Relaxed structures from a DFT study of these cases:
- a Ga dangling bond (backed by three N) with added F near the interface of Al2SiO5 on GaN(0001)
- a Ga dangling bond (backed by three N) near the interface of Al2SiO5 on GaN(0001)

They can include metastable forms and reference structures, such as a clean host or a free molecule. Learned potentials proposed many of the starting structures, and made any amorphous part.

A periodic cell (Al30FGa75H4N75O76Si15, charge +2, net moment 1 μB), relaxed in r2SCAN:
276
Lattice="11.4785 0 0 -0.4415 11.47 0 0.5053 -0.5656 23.5528" pbc="T T T"
N 3.589 0.904 0.011
N 2.7 3.981 0.04
N 10.273 7.839 0.036
N 7.225 8.598 0.004
N 0.459 1.667 0.146
N 8.058 5.542 0.063
N 0.983 10.115 0.063
N 9.385 10.862 0.098
Ga 8.448 0.715 0.476
Ga 5.384 1.483 0.484
Ga 7.549 3.728 0.531
Ga 4.513 4.523 0.545
Ga 3.633 7.525 0.499
Ga 5.844 9.822 0.532
Ga 2.291 2.212 0.613
Ga 10.643 3.059 0.574
Ga 1.407 5.291 0.581
Ga 9.858 6.006 0.565
Ga 6.685 6.823 0.587
Ga 0.578 8.29 0.623
Ga 2.82 10.532 0.563
Ga 8.915 9.051 0.683
Ga -0.331 11.353 0.726
N 8.469 0.68 2.475
N 5.378 1.433 2.476
N 10.616 3.123 2.541
N 7.59 3.722 2.509
N 4.543 4.513 2.526
N 9.787 6.065 2.535
N 3.615 7.553 2.516
N 5.846 9.871 2.513
N 2.747 10.603 2.543
N 2.391 2.263 2.563
N 1.429 5.26 2.557
N 6.71 6.786 2.552
N 0.56 8.216 2.557
N 8.886 9.024 2.601
N 11.067 11.055 2.703
Ga 0.614 2.143 3.023
Ga 5.829 3.218 3.147
Ga 6.689 0.178 3.157
Ga 3.635 0.902 3.19
Ga 8.895 2.459 3.162
Ga 2.82 4.06 3.179
Ga 11.117 4.881 3.197
Ga 8.028 5.514 3.162
Ga 4.954 6.293 3.153
Ga 1.91 7.006 3.22
Ga 10.251 7.81 3.216
Ga 7.111 8.545 3.192
Ga 4.094 9.324 3.162
Ga 1.108 9.895 3.25
Ga 9.155 10.774 3.24
N 0.222 0.503 3.718
N 6.714 0.172 5.12
N 3.61 0.917 5.149
N 8.935 2.447 5.12
N 5.823 3.217 5.114
N 2.777 4.015 5.141
N 11.14 4.808 5.145
N 8.042 5.511 5.128
N 4.951 6.295 5.116
N 7.13 8.564 5.145
N 4.075 9.345 5.13
N 1.885 7.023 5.168
N 10.261 7.833 5.164
N 1.041 9.998 5.175
N 9.261 10.815 5.164
F 0.652 2.131 5.411
Ga 11.085 11.175 5.657
Ga 8.464 0.677 5.81
Ga 5.413 1.437 5.782
Ga 7.568 3.737 5.769
Ga 4.548 4.543 5.784
Ga 1.444 5.265 5.819
Ga 9.788 6.072 5.785
Ga 6.699 6.786 5.777
Ga 3.649 7.563 5.799
Ga 8.875 9.039 5.821
Ga 5.827 9.851 5.793
Ga 2.765 10.59 5.838
Ga 2.573 2.305 5.927
Ga 10.508 3.187 5.886
Ga 0.561 8.259 5.851
N 11.575 -0.075 7.638
N 8.492 0.693 7.739
N 5.38 1.458 7.722
N 7.598 3.728 7.715
N 4.506 4.513 7.729
N 9.826 6.034 7.718
N 6.705 6.793 7.722
N 3.645 7.559 7.741
N 5.826 9.863 7.74
N 2.332 2.215 7.807
N 10.68 2.998 7.756
N 1.436 5.269 7.752
N 0.562 8.343 7.785
N 8.927 9.084 7.754
N 2.753 10.612 7.783
Ga 8.047 5.531 8.327
Ga 6.715 0.186 8.357
Ga 3.659 0.901 8.447
Ga 0.522 1.69 8.354
Ga 8.915 2.469 8.409
Ga 5.82 3.245 8.381
Ga 2.763 4.031 8.444
Ga 11.156 4.784 8.403
Ga 4.947 6.284 8.423
Ga 1.896 7.058 8.414
Ga 10.267 7.817 8.384
Ga 7.15 8.575 8.383
Ga 4.073 9.318 8.441
Ga 0.982 10.143 8.438
Ga 9.36 10.874 8.387
N 8.073 5.544 10.244
N 6.713 0.222 10.27
N 0.503 1.691 10.314
N 8.947 2.491 10.347
N 5.813 3.263 10.318
N 11.169 4.76 10.33
N 1.895 7.054 10.335
N 10.3 7.807 10.306
N 7.146 8.568 10.314
N 3.642 0.91 10.392
N 2.742 4.011 10.387
N 4.938 6.26 10.372
N 4.07 9.294 10.384
N 0.971 10.177 10.446
N 9.324 10.868 10.358
Ga 2.284 2.201 10.888
Ga 7.596 3.795 10.876
Ga 9.825 6.041 10.884
Ga 6.719 6.777 10.911
Ga 0.574 8.33 10.942
Ga 5.842 9.879 10.914
Ga 11.489 -0.06 11.041
Ga 8.445 0.705 10.965
Ga 5.41 1.46 10.956
Ga 10.704 3.002 10.986
Ga 1.432 5.308 11
Ga 8.918 9.034 10.998
Ga 4.507 4.51 11.076
Ga 3.636 7.523 11.136
Ga 2.808 10.583 11.121
H 9.074 8.753 12.486
O 6.027 10.357 12.613
O 2.233 2.078 12.742
O 7.575 3.822 12.718
O 9.788 5.671 12.717
O 6.839 6.396 12.689
O 0.94 8.213 12.739
O 8.361 1.069 12.829
O 5.462 1.81 12.805
O 11.095 0.37 12.89
O 11.109 3.155 12.878
O 4.161 4.155 12.931
O 1.179 5.457 12.886
O 3.564 7.066 12.905
O 3.3 10.419 12.88
Al 7.123 2.244 13.416
Al 0.619 1.775 13.524
Al 11.131 4.827 13.516
Al 8.19 5.421 13.535
Al 3.867 2.23 13.607
Al 2.17 6.631 13.83
Al 9.515 0.167 13.891
O 8.146 10.08 14.038
Si 6.458 10.075 14.104
Si 0.551 8.824 14.182
Al 6.348 7.041 14.296
Si 2.87 10.786 14.38
Si 4.29 4.749 14.47
O 10.495 8.866 14.5
O 1.328 10.21 14.45
O 3.463 0.884 14.641
O 8.123 7.025 14.63
O 5.932 8.649 14.624
O 8.789 4.465 14.892
O 5.572 5.587 14.86
Al 8.838 8.618 14.876
O 7.144 2.397 15.083
O 4.102 3.233 15.144
O 2.957 5.493 15.121
O 1.17 7.546 15.075
O 6.485 -0.274 15.157
O 0.798 1.758 15.195
O 11.202 5.261 15.286
O 9.752 0.757 15.463
O 3.559 10.276 15.841
Si 9.776 4.773 16.061
Al 0.098 6.783 16.433
O 8.626 9.198 16.454
Al 5.621 -0.382 16.644
Al 1.085 0.881 16.594
Si 6.707 2.442 16.576
O 5.344 1.521 16.847
Al 3.69 2.392 16.757
O 10.11 3.415 16.937
O 0.763 10.628 16.891
Al 9.514 1.341 17.018
O 1.736 3.538 17.037
Al 2.761 5.043 16.988
O 9.694 6.144 16.967
O 6.635 3.896 17.22
O 2.716 1.006 17.307
O 1.455 6.203 17.425
O 11.164 8.184 17.398
Al 2.661 10.658 17.385
O 7.805 1.611 17.53
O 4.021 3.892 17.738
O 3.887 6.624 17.698
O 6.7 6.809 17.731
Al 11.701 3.27 17.791
O 6.531 10.129 17.755
O 11.305 1.41 17.914
Si 8.141 9.7 17.852
Si 0.398 9.456 17.971
O 9.377 -0.283 18.239
Al 8.422 6.758 18.223
O 2.032 9.083 18.184
O 4.214 10.819 18.211
Al 2.408 7.354 18.432
Si 5.311 6.914 18.523
Al 5.575 4.091 18.58
O 8.421 8.456 18.869
Al 5.439 10.076 19.213
O 11.266 10.207 19.233
Al 10.756 0.149 19.268
O 11.319 4.087 19.303
O 8.805 5.319 19.267
O 4.948 8.313 19.301
Al 7.527 1.71 19.368
O 9.142 2.543 19.497
O 5.388 5.588 19.543
O 6.195 2.812 19.63
Si 9.711 4.1 19.703
O 7.091 0.061 19.94
O 2.06 7.003 20.042
O 10.667 0.897 20.929
O 5.351 10.03 21.087
O 2.316 4.716 21.232
O 1.398 2.549 21.332
O 10.045 3.835 21.337
O 9.384 7.292 21.277
O 6.351 7.487 21.321
O 1.734 -0.36 21.365
O 7.625 1.923 21.352
O 4.593 2.571 21.401
O 0.286 6.032 21.44
O 2.926 9.061 21.38
O 8.052 9.873 21.354
Al 9.398 2.138 21.515
Si 6.22 2.909 21.485
Al 0.433 4.232 21.45
O 6.681 4.452 21.497
Al 5.667 5.864 21.469
Si 2.411 6.343 21.457
O 4.044 6.669 21.484
Al 4.607 8.427 21.477
O 0.22 8.66 21.456
Si 6.756 10.811 21.467
Al 7.927 8.143 21.64
Al 3.041 3.206 21.741
Al 0.799 0.987 21.795
Si 10.869 7.315 21.827
Si 1.511 9.589 21.823
H 4.058 0.33 22.541
H 8.525 4.976 22.595
H 9.913 10.222 22.63
N 7.176 -0.351 23.258
N 2.313 6.504 23.34
N 9.445 1.923 23.421
N 6.298 2.678 23.415
N 11.686 4.189 23.456
N 5.47 5.714 23.504
N 4.628 8.726 23.477

A periodic cell (Al30FGa75H4N75O76Si15, charge +2, net moment 1 μB), relaxed in r2SCAN:
276
Lattice="11.4785 0 0 -0.4415 11.47 0 0.5053 -0.5656 23.5528" pbc="T T T"
N 3.577 0.912 0.025
N 10.288 7.862 0.044
N 7.253 8.611 0.025
N 1.031 10.091 0.009
N 0.442 1.668 0.109
N 2.694 3.955 0.065
N 8.07 5.558 0.064
N 9.374 10.886 0.072
Ga 8.435 0.736 0.474
Ga 5.374 1.493 0.483
Ga 7.547 3.747 0.528
Ga 3.65 7.524 0.499
Ga 5.859 9.829 0.531
Ga 10.639 3.056 0.579
Ga 4.507 4.518 0.554
Ga 1.412 5.285 0.589
Ga 9.868 6.026 0.572
Ga 6.699 6.836 0.594
Ga 0.602 8.29 0.621
Ga 2.849 10.527 0.551
Ga -0.305 11.324 0.605
Ga 2.251 2.192 0.65
Ga 8.942 9.092 0.707
N 8.397 0.736 2.465
N 5.346 1.456 2.476
N 7.565 3.761 2.507
N 4.508 4.502 2.537
N 9.794 6.104 2.545
N 3.634 7.544 2.516
N 5.885 9.878 2.513
N 2.856 10.579 2.528
N -0.043 11.04 2.502
N 2.278 2.196 2.616
N 10.59 3.136 2.551
N 1.427 5.248 2.561
N 6.727 6.819 2.561
N 0.6 8.199 2.557
N 8.966 9.155 2.636
Ga 0.483 2.019 3.076
Ga 5.812 3.231 3.15
Ga 6.647 0.198 3.157
Ga 3.618 0.892 3.187
Ga 8.859 2.499 3.156
Ga 2.776 4.01 3.18
Ga 11.113 4.884 3.191
Ga 8.035 5.541 3.165
Ga 4.963 6.285 3.153
Ga 1.93 6.982 3.221
Ga 10.282 7.855 3.222
Ga 7.168 8.582 3.194
Ga 4.153 9.3 3.166
Ga 1.236 9.859 3.236
Ga 9.09 10.931 3.334
N 11.325 0.322 3.508
N 6.689 0.178 5.124
N 3.599 0.911 5.149
N 8.911 2.451 5.12
N 5.811 3.219 5.117
N 2.752 3.998 5.145
N 11.134 4.8 5.144
N 8.04 5.518 5.132
N 4.944 6.285 5.117
N 7.128 8.563 5.148
N 4.078 9.336 5.135
N 1.883 7.022 5.17
N 10.261 7.844 5.173
N 1.045 10.018 5.151
F 0.599 2.028 5.285
N 9.197 10.819 5.253
Ga 11.054 11.147 5.626
Ga 5.393 1.442 5.787
Ga 7.553 3.748 5.772
Ga 4.528 4.535 5.783
Ga 1.433 5.263 5.82
Ga 9.788 6.076 5.785
Ga 6.69 6.785 5.777
Ga 3.648 7.557 5.803
Ga 0.565 8.268 5.846
Ga 8.861 9.026 5.848
Ga 5.825 9.851 5.8
Ga 2.769 10.587 5.842
Ga 8.419 0.7 5.851
Ga 2.546 2.288 5.915
Ga 10.488 3.183 5.878
N 11.563 -0.09 7.629
N 5.365 1.457 7.727
N 10.674 2.988 7.743
N 7.586 3.73 7.718
N 4.491 4.507 7.729
N 9.82 6.03 7.719
N 6.693 6.791 7.723
N 3.638 7.554 7.743
N 5.819 9.862 7.747
N 8.47 0.7 7.769
N 2.307 2.206 7.793
N 1.427 5.266 7.752
N 0.557 8.341 7.781
N 8.916 9.071 7.776
N 2.745 10.606 7.784
Ga 8.038 5.532 8.329
Ga 6.694 0.185 8.372
Ga 3.642 0.898 8.445
Ga 0.505 1.673 8.351
Ga 8.904 2.475 8.416
Ga 5.808 3.244 8.384
Ga 2.748 4.023 8.439
Ga 11.148 4.777 8.4
Ga 4.938 6.277 8.424
Ga 1.888 7.055 8.414
Ga 10.265 7.811 8.389
Ga 7.137 8.57 8.394
Ga 4.065 9.313 8.444
Ga 0.971 10.14 8.437
Ga 9.348 10.87 8.386
N 8.063 5.542 10.246
N 6.697 0.218 10.281
N 0.49 1.685 10.311
N 5.802 3.259 10.32
N 11.159 4.753 10.327
N 1.886 7.049 10.334
N 10.295 7.801 10.31
N 7.133 8.563 10.323
N 3.628 0.907 10.389
N 8.937 2.491 10.351
N 2.73 4.003 10.383
N 4.928 6.254 10.373
N 4.059 9.29 10.387
N 0.961 10.172 10.448
N 9.312 10.864 10.36
Ga 2.27 2.196 10.889
Ga 7.584 3.794 10.879
Ga 9.817 6.035 10.884
Ga 6.708 6.773 10.916
Ga 0.567 8.325 10.947
Ga 5.829 9.874 10.923
Ga 11.477 -0.066 11.042
Ga 8.434 0.702 10.965
Ga 5.394 1.458 10.96
Ga 10.694 2.997 10.989
Ga 1.422 5.302 10.997
Ga 8.909 9.029 11
Ga 4.494 4.505 11.077
Ga 3.627 7.518 11.136
Ga 2.796 10.579 11.122
H 9.067 8.746 12.487
O 6.011 10.348 12.621
O 2.222 2.073 12.742
O 7.564 3.819 12.719
O 9.781 5.665 12.717
O 6.831 6.393 12.694
O 0.94 8.205 12.742
O 8.348 1.065 12.828
O 5.448 1.808 12.807
O 11.085 0.366 12.89
O 11.101 3.149 12.879
O 4.149 4.152 12.932
O 1.172 5.452 12.884
O 3.558 7.062 12.905
O 3.29 10.42 12.88
Al 7.111 2.24 13.418
Al 0.609 1.768 13.527
Al 11.124 4.821 13.517
Al 8.183 5.417 13.536
Al 3.854 2.227 13.612
Al 2.16 6.63 13.828
Al 9.504 0.163 13.888
O 8.136 10.076 14.037
Si 6.449 10.07 14.111
Si 0.544 8.82 14.183
Al 6.343 7.036 14.302
Si 2.862 10.783 14.381
Si 4.281 4.746 14.47
O 10.487 8.864 14.492
O 1.321 10.206 14.45
O 3.451 0.881 14.643
O 8.119 7.02 14.631
O 5.929 8.644 14.636
O 8.785 4.46 14.89
O 5.565 5.581 14.862
Al 8.832 8.614 14.874
O 7.13 2.398 15.084
O 4.09 3.232 15.146
O 2.951 5.495 15.121
O 1.161 7.541 15.078
O 6.477 -0.274 15.159
O 0.79 1.749 15.197
O 11.2 5.251 15.286
O 9.741 0.757 15.458
O 3.552 10.272 15.842
Si 9.772 4.765 16.058
Al 0.095 6.774 16.438
O 8.626 9.195 16.451
Al 5.614 -0.381 16.646
Al 1.08 0.867 16.592
Si 6.696 2.442 16.577
Al 3.67 2.395 16.765
O 5.332 1.522 16.851
O 10.107 3.401 16.925
O 0.761 10.614 16.89
Al 9.509 1.352 17.009
O 1.745 3.528 17.028
Al 2.764 5.042 16.987
O 9.694 6.135 16.966
O 6.629 3.896 17.222
O 2.708 0.997 17.311
O 1.457 6.197 17.428
O 11.159 8.173 17.403
Al 2.657 10.65 17.39
O 7.799 1.614 17.528
O 4.018 3.895 17.745
O 3.891 6.627 17.702
O 6.705 6.808 17.725
O 6.528 10.129 17.749
Al 11.704 3.262 17.779
Si 8.139 9.701 17.847
O 11.304 1.405 17.908
Si 0.393 9.447 17.974
O 9.372 -0.282 18.23
Al 8.426 6.761 18.224
O 2.026 9.074 18.193
O 4.212 10.811 18.213
Al 2.408 7.346 18.44
Si 5.32 6.912 18.522
Al 5.574 4.09 18.584
O 8.421 8.46 18.867
Al 5.445 10.077 19.212
O 11.257 10.205 19.229
Al 10.748 0.147 19.259
O 11.318 4.091 19.278
O 8.809 5.326 19.272
O 4.969 8.309 19.31
Al 7.527 1.713 19.365
O 9.138 2.551 19.496
O 5.4 5.589 19.545
O 6.192 2.81 19.633
Si 9.719 4.105 19.698
O 7.098 0.063 19.933
O 2.072 6.974 20.048
O 10.666 0.898 20.917
O 5.366 10.032 21.084
O 1.4 2.553 21.317
O 10.059 3.834 21.331
O 2.328 4.709 21.259
O 9.397 7.305 21.282
O 6.375 7.484 21.334
O 2.959 9.063 21.318
O 1.742 -0.365 21.35
O 7.626 1.916 21.353
O 4.597 2.573 21.409
O 0.246 8.651 21.43
O 8.061 9.884 21.36
Al 9.399 2.143 21.51
Si 6.223 2.908 21.489
Al 0.439 4.234 21.472
O 6.697 4.447 21.496
Al 5.689 5.861 21.473
O 0.283 6.026 21.452
Si 2.437 6.334 21.467
O 4.067 6.664 21.487
Al 4.632 8.422 21.46
Si 6.762 10.821 21.465
Al 7.944 8.153 21.656
Al 0.804 0.989 21.766
Al 3.041 3.192 21.762
Si 10.883 7.322 21.83
Si 1.546 9.576 21.781
H 4.032 0.356 22.556
H 8.541 4.994 22.596
H 9.851 10.245 22.603
N 7.171 -0.342 23.256
N 2.332 6.495 23.343
N 9.438 1.939 23.419
N 6.299 2.684 23.416
N 11.687 4.191 23.47
N 5.486 5.707 23.514
N 4.65 8.72 23.462

A periodic cell (Al30FGa75H4N75O76Si15, charge +1), relaxed in r2SCAN:
276
Lattice="11.4785 0 0 -0.4415 11.47 0 0.5053 -0.5656 23.5528" pbc="T T T"
N 3.548 0.946 0.018
N 0.456 1.677 0.024
N 10.257 7.877 0.047
N 7.213 8.649 0.027
N 0.962 10.169 0.034
N 9.377 10.881 0.029
N 2.652 3.986 0.064
N 8.044 5.595 0.061
Ga 8.419 0.693 0.384
Ga 5.344 1.507 0.46
Ga 10.711 3.054 0.543
Ga 7.515 3.782 0.474
Ga 4.455 4.552 0.541
Ga 3.602 7.562 0.52
Ga 1.382 5.329 0.6
Ga 9.864 6.036 0.563
Ga 6.652 6.876 0.585
Ga 0.558 8.363 0.644
Ga 5.813 9.858 0.551
Ga 2.783 10.577 0.584
Ga 2.212 2.217 0.684
Ga 8.913 9.11 0.714
Ga -0.362 11.412 0.721
N 8.416 0.659 2.358
N 5.349 1.453 2.448
N 10.696 3.032 2.484
N 7.546 3.784 2.517
N 4.447 4.541 2.513
N 9.811 6.078 2.531
N 6.672 6.863 2.543
N 3.575 7.592 2.522
N 5.807 9.915 2.524
N 11.523 -0.047 2.648
N 2.241 2.216 2.617
N 1.379 5.325 2.566
N 0.53 8.369 2.581
N 8.917 9.14 2.638
N 2.714 10.642 2.55
Ga 8.904 2.462 2.716
Ga 6.689 0.22 3.147
Ga 5.729 3.24 3.065
Ga 8.027 5.624 3.083
Ga 4.903 6.322 3.145
Ga 3.593 0.944 3.19
Ga 2.694 4.025 3.179
Ga 11.1 4.787 3.195
Ga 1.845 7.089 3.222
Ga 10.248 7.857 3.221
Ga 7.123 8.638 3.193
Ga 4.041 9.368 3.17
Ga 0.96 10.151 3.239
Ga 0.467 1.746 3.28
Ga 9.3 10.942 3.255
F 9.317 2.014 4.515
N 5.684 3.257 5.034
N 6.724 0.251 5.126
N 2.676 4.006 5.144
N 8.01 5.667 5.052
N 4.913 6.314 5.111
N 7.131 8.648 5.149
N 4.051 9.379 5.139
N 3.59 0.951 5.153
N 0.448 1.756 5.245
N 11.066 4.745 5.155
N 1.831 7.073 5.174
N 10.242 7.858 5.172
N 0.948 10.152 5.192
N 9.294 10.951 5.221
Ga 7.369 3.955 5.38
Ga 5.356 1.468 5.765
Ga 2.258 2.221 5.821
Ga 4.418 4.552 5.758
Ga 1.377 5.281 5.795
Ga 9.798 6.067 5.767
Ga 6.654 6.879 5.756
Ga 3.611 7.59 5.788
Ga 0.532 8.364 5.832
Ga 8.905 9.136 5.809
Ga 5.811 9.911 5.787
Ga 2.725 10.634 5.823
Ga 11.527 -0.06 5.859
Ga 8.409 0.763 5.966
Ga 10.597 3.046 5.973
N 8.446 2.913 6.402
N 5.42 1.411 7.709
N 7.79 3.554 7.725
N 4.552 4.469 7.704
N 1.464 5.25 7.743
N 9.878 5.998 7.707
N 6.739 6.737 7.698
N 3.667 7.534 7.733
N 5.843 9.834 7.741
N 11.584 -0.128 7.831
N 2.348 2.177 7.79
N 0.585 8.332 7.786
N 8.951 9.04 7.761
N 2.764 10.591 7.787
N 8.544 0.581 7.888
N 10.795 2.934 7.888
Ga 5.873 3.177 8.326
Ga 8.118 5.476 8.273
Ga 6.736 0.141 8.397
Ga 3.672 0.892 8.415
Ga 2.787 3.977 8.4
Ga 11.203 4.738 8.42
Ga 4.97 6.246 8.393
Ga 1.912 7.034 8.394
Ga 10.297 7.785 8.377
Ga 7.175 8.537 8.366
Ga 4.086 9.298 8.427
Ga 0.601 1.64 8.462
Ga 9.08 2.327 8.546
Ga 1.013 10.107 8.49
Ga 9.395 10.775 8.504
N 8.102 5.485 10.202
N 6.732 0.184 10.306
N 5.866 3.229 10.274
N 4.965 6.222 10.347
N 1.924 7.02 10.326
N 10.329 7.769 10.315
N 7.165 8.521 10.299
N 3.672 0.882 10.384
N 0.547 1.641 10.417
N 2.776 3.974 10.366
N 11.204 4.724 10.355
N 4.092 9.262 10.378
N 9.002 2.422 10.458
N 1.008 10.132 10.505
N 9.345 10.788 10.483
Ga 5.433 1.434 10.947
Ga 2.33 2.172 10.91
Ga 7.638 3.746 10.875
Ga 9.852 5.998 10.873
Ga 6.746 6.727 10.879
Ga 5.862 9.831 10.911
Ga 8.461 0.636 11.038
Ga 10.756 2.97 11.042
Ga 4.54 4.471 11.04
Ga 1.473 5.272 10.991
Ga 0.609 8.283 10.957
Ga 11.523 -0.111 11.11
Ga 3.667 7.487 11.115
Ga 8.924 8.95 11.05
Ga 2.845 10.556 11.126
H 8.978 8.521 12.515
O 6.06 10.301 12.611
O 7.58 3.81 12.716
O 9.804 5.642 12.713
O 6.867 6.384 12.67
O 5.48 1.802 12.796
O 2.268 2.077 12.766
O 0.989 8.156 12.766
O 8.363 1.047 12.888
O 11.138 3.142 12.927
O 4.193 4.143 12.912
O 1.209 5.439 12.882
O 3.599 7.049 12.893
O 3.342 10.409 12.888
O 11.119 0.355 12.95
Al 7.131 2.238 13.427
Al 0.654 1.764 13.546
Al 11.161 4.822 13.516
Al 8.205 5.405 13.527
Al 3.896 2.224 13.613
Al 2.179 6.65 13.801
Al 9.538 0.165 13.933
O 8.174 10.074 14.034
Si 6.484 10.061 14.11
Si 0.576 8.81 14.19
Al 6.368 7.03 14.277
Si 4.296 4.752 14.447
O 1.35 10.201 14.432
Si 2.895 10.778 14.378
O 10.515 8.855 14.48
O 3.495 0.875 14.647
O 8.141 7.01 14.625
O 5.97 8.636 14.646
O 5.583 5.583 14.842
O 8.785 4.453 14.895
Al 8.856 8.606 14.865
O 6.492 -0.281 15.149
O 7.126 2.406 15.091
O 4.102 3.24 15.138
O 2.968 5.5 15.103
O 1.191 7.542 15.094
O 0.823 1.752 15.215
O 11.206 5.257 15.284
O 9.765 0.757 15.504
O 3.567 10.262 15.841
Si 9.777 4.765 16.054
Al 0.108 6.769 16.433
O 8.642 9.215 16.436
Al 5.622 -0.373 16.637
Al 1.072 0.862 16.608
Si 6.689 2.452 16.582
O 5.327 1.527 16.843
Al 3.66 2.399 16.756
O 10.118 3.401 16.921
O 0.761 10.608 16.875
Al 9.506 1.378 17.041
O 1.754 3.534 17.022
Al 2.776 5.052 16.971
O 9.696 6.132 16.963
O 6.625 3.907 17.223
O 2.707 0.996 17.311
O 1.46 6.191 17.424
O 11.163 8.169 17.389
Al 2.661 10.651 17.381
O 7.787 1.622 17.534
O 4.019 3.898 17.735
O 3.886 6.619 17.676
O 6.703 6.801 17.709
O 6.534 10.139 17.744
Al 11.716 3.27 17.781
Si 8.144 9.709 17.836
O 11.312 1.412 17.925
Si 0.393 9.443 17.962
O 9.362 -0.271 18.242
Al 8.421 6.759 18.213
O 2.028 9.077 18.179
O 4.213 10.825 18.2
Al 2.412 7.348 18.431
Si 5.313 6.918 18.499
Al 5.565 4.108 18.581
O 8.423 8.458 18.843
Al 5.43 10.071 19.194
O 11.241 10.197 19.208
Al 10.744 0.146 19.265
O 11.311 4.117 19.263
O 8.797 5.33 19.263
O 4.95 8.318 19.255
Al 7.519 1.736 19.376
O 9.143 2.558 19.467
O 5.38 5.608 19.537
O 6.185 2.836 19.632
Si 9.714 4.113 19.684
O 7.06 0.095 19.94
O 2.045 6.997 20.033
O 10.658 0.91 20.91
O 5.318 10.035 21.057
O 1.744 -0.35 21.272
O 7.628 1.977 21.344
O 1.39 2.584 21.266
O 10.049 3.848 21.315
O 2.3 4.752 21.271
O 9.359 7.319 21.291
O 6.33 7.517 21.339
O 8.016 9.887 21.323
O 4.575 2.638 21.396
O 0.258 6.064 21.439
O 0.197 8.688 21.444
O 2.9 9.05 21.367
Si 6.717 10.818 21.447
Al 9.403 2.158 21.519
Si 6.206 2.951 21.48
Al 0.429 4.266 21.462
O 6.674 4.492 21.495
Al 5.645 5.893 21.474
Si 2.392 6.382 21.472
O 4.027 6.697 21.484
Al 4.582 8.452 21.515
Al 0.824 1.005 21.726
Al 7.906 8.169 21.668
Al 3.012 3.229 21.765
Si 10.848 7.348 21.839
Si 1.495 9.617 21.805
H 3.985 0.377 22.55
H 8.517 5.047 22.592
H 9.94 10.206 22.568
N 7.131 -0.325 23.214
N 9.432 1.955 23.433
N 6.267 2.713 23.406
N 11.675 4.216 23.44
N 2.286 6.551 23.353
N 5.44 5.745 23.506
N 4.599 8.764 23.487
